Relaxed structures: P63/mmc Os(0001) on P63/mmc V2AlC(0001)

13 cells of Os(0001) on 12 of V2AlC(0001), with [7-5-20] along [1-100]; the film is strained by +1.4% and +1.4% in the plane and −0.5% along its normal. The learned potential PET-MAD placed the film on the substrate, for up to three pairs of terminations. DFT then relaxed up to 6 Å on each side of the interface, with the rest of the substrate held and the rest of the film rigid, and the same atoms of each slab alone.

The interface (Al24C24Os78V48), relaxed in r2SCAN+rVV10:
174
Lattice="0 9.9757 0 -8.6392 -4.9878 0 0 0 38.4" pbc="T T F"
Al -8.638 -3.321 7.255
Al -5.758 -3.321 7.255
Al -7.198 -0.827 7.255
Al -4.318 -0.827 7.255
Al -1.438 -0.827 7.255
Al -8.638 1.667 7.255
Al -5.758 1.667 7.255
Al -2.878 1.667 7.255
Al -7.198 4.161 7.255
Al -4.318 4.161 7.255
Al -1.438 4.161 7.255
Al -2.878 6.655 7.255
V -7.199 -4.155 9.459
V -5.759 -1.661 9.459
V -2.879 -1.661 9.459
V -7.199 0.833 9.459
V -4.319 0.833 9.459
V -1.439 0.833 9.459
V -5.759 3.327 9.459
V -2.879 3.327 9.459
V 0.001 3.327 9.459
V -4.319 5.821 9.459
V -1.439 5.821 9.459
V 0.001 8.315 9.459
C -7.199 -2.49 10.582
C -4.319 -2.49 10.582
C -5.759 0.004 10.582
C -2.88 0.004 10.582
C 0 0.003 10.582
C -7.199 2.497 10.582
C -4.319 2.497 10.582
C -1.44 2.497 10.582
C -5.759 4.991 10.582
C -2.88 4.991 10.582
C 0 4.991 10.582
C -1.44 7.485 10.582
V -5.759 -3.323 11.715
V -7.199 -0.829 11.715
V -4.319 -0.829 11.715
V -1.44 -0.829 11.715
V -5.759 1.665 11.715
V -2.879 1.665 11.715
V 0 1.665 11.715
V -7.199 4.159 11.715
V -4.319 4.159 11.715
V -1.44 4.159 11.715
V -2.879 6.653 11.715
V 0 6.653 11.715
Al -7.199 -4.157 13.863
Al -5.76 -1.663 13.863
Al -2.88 -1.663 13.863
Al -7.199 0.831 13.863
Al -4.32 0.831 13.863
Al -1.44 0.831 13.863
Al -5.76 3.325 13.863
Al -2.88 3.325 13.863
Al 0 3.325 13.863
Al -4.32 5.819 13.863
Al -1.44 5.819 13.863
Al 0 8.313 13.863
V -8.62 -3.315 16.017
V -7.198 -0.833 16.011
V -4.325 -0.833 16.029
V -1.45 -0.796 16.02
V -5.788 1.641 16.018
V -2.891 1.66 16.015
V -4.326 4.134 16.022
V -7.2 4.157 16.035
V -1.447 4.159 15.995
V -5.729 6.636 16.02
V -2.878 6.655 16.02
V -0.022 6.667 16.022
C -8.616 -4.918 17.146
C -7.186 -2.482 17.126
C -4.328 2.468 17.134
C -1.426 2.515 17.096
C -2.867 4.958 17.107
C -0.038 4.991 17.095
C -1.452 7.508 17.139
C -5.804 -0.018 17.153
C -2.884 0.035 17.154
C -7.267 2.487 17.154
C -5.723 4.938 17.162
C -4.296 7.462 17.155
V -8.629 -1.624 18.25
V -5.722 -1.684 18.288
V -2.893 -1.617 18.29
V -7.277 0.801 18.295
V -4.369 0.788 18.285
V -1.441 0.896 18.301
V -5.791 3.2 18.256
V -2.862 3.282 18.262
V -4.261 5.785 18.303
V -1.482 5.832 18.274
V -7.08 5.863 18.263
V -0.086 8.421 18.257
Os -7.754 -4.377 20.541
Os -7.054 -1.605 20.461
Os -4.346 -0.875 20.457
Os -1.679 -0.227 20.485
Os -6.253 1.104 20.494
Os -3.63 1.82 20.47
Os -1.037 2.603 20.486
Os -8.275 2.892 20.539
Os -2.993 4.481 20.491
Os -0.39 5.218 20.494
Os -5.124 6.458 20.487
Os -2.401 7.123 20.465
Os -5.683 3.804 20.552
Os -8.132 -2.798 22.622
Os -5.478 -2.01 22.629
Os -2.817 -1.293 22.627
Os -7.439 -0.099 22.619
Os -4.771 0.652 22.629
Os -2.135 1.394 22.621
Os -4.126 3.343 22.626
Os -1.479 4.102 22.627
Os -3.499 6.032 22.624
Os -0.817 6.776 22.622
Os -6.761 2.57 22.653
Os -6.149 5.284 22.658
Os -0.163 9.441 22.65
Os -7.013 -1.645 24.743
Os -4.349 -0.882 24.747
Os -1.7 -0.124 24.748
Os -6.333 1.033 24.75
Os -3.677 1.806 24.743
Os -1.032 2.568 24.738
Os -3.021 4.496 24.741
Os -0.36 5.254 24.74
Os -5.018 6.424 24.748
Os -2.36 7.17 24.743
Os -7.69 -4.332 24.753
Os -8.335 2.944 24.755
Os -5.672 3.731 24.757
Os -8.125 -2.806 26.912
Os -5.467 -2.039 26.912
Os -2.809 -1.272 26.912
Os -7.461 -0.121 26.912
Os -4.802 0.647 26.912
Os -2.144 1.414 26.912
Os -6.796 2.565 26.912
Os -4.138 3.333 26.912
Os -1.48 4.1 26.912
Os -6.131 5.251 26.912
Os -3.473 6.018 26.912
Os -0.815 6.786 26.912
Os -0.15 9.471 26.912
Os -7.682 -4.343 29.079
Os -7.018 -1.658 29.079
Os -4.359 -0.89 29.079
Os -1.701 -0.123 29.079
Os -6.353 1.028 29.079
Os -3.695 1.796 29.079
Os -1.037 2.563 29.079
Os -8.347 2.947 29.079
Os -5.689 3.714 29.079
Os -3.03 4.481 29.079
Os -0.372 5.249 29.079
Os -5.024 6.4 29.079
Os -2.366 7.167 29.079
Os -8.126 -2.808 31.149
Os -5.468 -2.041 31.149
Os -2.81 -1.273 31.149
Os -7.462 -0.122 31.149
Os -4.803 0.645 31.149
Os -2.145 1.412 31.149
Os -6.797 2.563 31.149
Os -4.139 3.331 31.149
Os -1.481 4.098 31.149
Os -6.133 5.249 31.149
Os -3.474 6.017 31.149
Os -0.816 6.784 31.149
Os -0.152 9.47 31.149

The strained slab of P63/mmc Os(0001) alone (Os78), relaxed in r2SCAN+rVV10:
78
Lattice="0 9.9757 0 -8.6392 -4.9878 0 0 0 24" pbc="T T F"
Os -7.688 -4.335 6.709
Os -7.024 -1.649 6.709
Os -4.365 -0.882 6.709
Os -1.707 -0.114 6.709
Os -6.359 1.037 6.709
Os -3.701 1.804 6.709
Os -1.043 2.571 6.709
Os -8.353 2.955 6.709
Os -5.694 3.722 6.709
Os -3.036 4.49 6.709
Os -0.378 5.257 6.709
Os -5.03 6.408 6.709
Os -2.372 7.176 6.709
Os -8.129 -2.801 8.763
Os -5.471 -2.034 8.763
Os -2.813 -1.266 8.763
Os -7.465 -0.115 8.763
Os -4.806 0.652 8.763
Os -2.148 1.419 8.763
Os -6.8 2.57 8.763
Os -4.142 3.338 8.763
Os -1.484 4.105 8.763
Os -6.135 5.256 8.763
Os -3.477 6.024 8.763
Os -0.819 6.791 8.763
Os -0.154 9.477 8.763
Os -7.679 -4.331 10.897
Os -7.014 -1.646 10.897
Os -4.356 -0.878 10.897
Os -1.698 -0.111 10.897
Os -6.349 1.04 10.897
Os -3.691 1.808 10.897
Os -1.033 2.575 10.897
Os -8.343 2.958 10.897
Os -5.685 3.726 10.897
Os -3.027 4.493 10.897
Os -0.368 5.261 10.897
Os -5.02 6.412 10.897
Os -2.362 7.179 10.897
Os -8.127 -2.802 13.07
Os -5.469 -2.035 13.07
Os -2.811 -1.267 13.07
Os -7.463 -0.116 13.07
Os -4.804 0.651 13.07
Os -2.146 1.418 13.07
Os -6.798 2.569 13.07
Os -4.14 3.337 13.07
Os -1.482 4.104 13.07
Os -6.133 5.255 13.07
Os -3.475 6.023 13.07
Os -0.817 6.79 13.07
Os -0.152 9.476 13.07
Os -7.684 -4.339 15.237
Os -7.02 -1.653 15.237
Os -4.361 -0.886 15.237
Os -1.703 -0.118 15.237
Os -6.355 1.032 15.237
Os -3.697 1.8 15.237
Os -1.039 2.567 15.237
Os -8.349 2.951 15.237
Os -5.691 3.718 15.237
Os -3.032 4.486 15.237
Os -0.374 5.253 15.237
Os -5.026 6.404 15.237
Os -2.368 7.171 15.237
Os -8.128 -2.804 17.307
Os -5.47 -2.036 17.307
Os -2.812 -1.269 17.307
Os -7.464 -0.118 17.307
Os -4.805 0.649 17.307
Os -2.147 1.417 17.307
Os -6.799 2.568 17.307
Os -4.141 3.335 17.307
Os -1.483 4.103 17.307
Os -6.135 5.254 17.307
Os -3.476 6.021 17.307
Os -0.818 6.788 17.307
Os -0.153 9.474 17.307
